Relaxed structures: Al0.625Ga0.375As/GaP0.6875Sb0.3125 on AlAs(001)

Each layer is strained to the substrate's lattice, and an alloy is one quasirandom cell.

Bulk GaP0.6875Sb0.3125, strained in its (001) plane (16 Ga, 11 P and 5 Sb atoms), relaxed in r2SCAN+rVV10:
32
Lattice="8.0115 0 0 0 8.0115 0 0 0 11.2442" pbc="T T T"
Ga 0.17 0.132 0.724
Ga 0.009 3.884 0.816
Ga 4.015 3.994 0.948
Ga 3.814 8.008 0.866
P 1.957 0.025 2.244
Sb 6.028 0.009 2.186
P 1.984 3.983 2.218
P 6.038 3.974 2.234
Ga 1.974 6.016 3.534
Ga 1.997 1.997 3.563
Ga 6.008 2.109 3.68
Ga 6.031 5.883 3.652
P 0.034 2.005 4.92
P 3.965 2.008 4.915
P 0.036 6.003 4.922
P 3.966 6.002 4.916
Ga 0.126 4.003 6.182
Ga 3.859 3.984 6.212
Ga 0.01 0.002 6.256
Ga 3.997 0.027 6.276
P 1.984 0.018 7.612
P 6.034 0.048 7.612
P 1.972 3.974 7.602
Sb 6.019 3.996 7.652
Ga 1.997 5.981 8.852
Ga 1.898 2.018 8.987
Ga 6.007 6.186 9.018
Ga 6.16 1.871 9.148
P 0.071 2.005 10.539
Sb 3.978 2.001 10.546
Sb 0.051 6.008 10.533
Sb 3.949 5.998 10.542

A superlattice of the two layers (17 Al, 24 As, 31 Ga, 18 P and 6 Sb atoms), relaxed in r2SCAN:
96
Lattice="8.0115 0 0 0 8.0115 0 0 0 33.8416" pbc="T T T"
Al 0.001 8.005 0.647
Al 4.005 7.995 0.622
Al 0.023 4.002 0.705
Ga 3.971 4.016 0.682
As 2.002 4.008 2.137
As 5.999 4.009 2.084
As 2.01 8.002 2.066
As 6.001 8.004 2.061
Al 2.008 1.986 3.512
Al 6.001 1.997 3.493
Al 2.004 6.021 3.522
Al 6.004 6.01 3.503
As 4.01 1.995 4.93
As 8.006 1.994 4.919
As 4.01 6.014 4.934
As 8.005 6.016 4.929
Ga -0.001 4.003 6.347
Al 0 0.002 6.356
Ga 4.009 0 6.362
Ga 4.006 4.004 6.352
As 2.001 0.001 7.78
As 6.012 0.001 7.777
As 2.002 4.005 7.778
As 6.009 4.005 7.777
Al 2.004 2.002 9.199
Ga 6.007 2 9.2
Al 2.003 6.009 9.198
Ga 6.007 6.012 9.199
As -0.001 1.996 10.624
As 4.006 1.994 10.625
As -0.001 6.016 10.624
As 4.007 6.018 10.624
Ga 4.019 4.007 12.033
Al 7.993 4.005 12.028
Al 4.011 0 12.067
Al 8.01 0.001 12.061
As 1.996 4.005 13.419
As 2.003 0.002 13.492
As 6.011 0.002 13.5
As 6.011 4.006 13.482
Al 2.006 2.043 14.875
Al 6.008 2.011 14.921
Al 2.003 5.969 14.871
Al 6.008 6.003 14.917
As 0.023 2.043 16.321
As 3.984 2.042 16.317
As 0.023 5.97 16.313
As 3.983 5.971 16.31
Ga 0.123 8.008 17.669
Ga 3.877 8.01 17.662
Ga 0.007 4.012 17.819
Ga 4.001 4.01 17.813
P 2.007 8.008 19.089
Sb 6.001 8.007 19.131
P 2.009 4.015 19.154
P 6.004 4.014 19.17
Ga 2.004 1.982 20.443
Ga 2.015 6.036 20.47
Ga 6.006 2.123 20.593
Ga 5.998 5.892 20.618
P 0.043 2.004 21.828
P 3.96 2.006 21.838
P 0.045 6.014 21.842
P 3.962 6.01 21.902
Ga 0.132 4.004 23.109
Ga 0.013 0.008 23.193
Ga 3.995 0.042 23.237
Ga 3.855 3.972 23.165
P 1.979 0.025 24.57
P 6.04 0.053 24.569
P 1.966 3.97 24.559
Sb 6.026 3.989 24.603
Ga 1.995 5.981 25.813
Ga 1.894 2.018 25.958
Ga 6.008 6.184 25.978
Ga 6.162 1.867 26.119
P 0.073 1.997 27.518
Sb 3.974 1.994 27.525
Sb 0.053 6.011 27.507
Sb 3.947 6.003 27.516
Ga 0.174 0.13 28.966
Ga 0.008 3.879 29.033
Ga 3.797 8.006 29.11
Ga 4.016 3.992 29.17
Sb 6.025 0.013 30.42
P 1.98 3.974 30.442
P 1.949 0.024 30.524
P 6.043 3.965 30.455
Ga 1.998 2.027 31.842
Ga 1.965 5.975 31.793
Ga 6.009 2.114 31.926
Ga 6.045 5.873 31.87
P 3.989 5.972 33.135
P 0.018 2.029 33.215
P 3.985 2.031 33.198
P 0.019 5.971 33.203
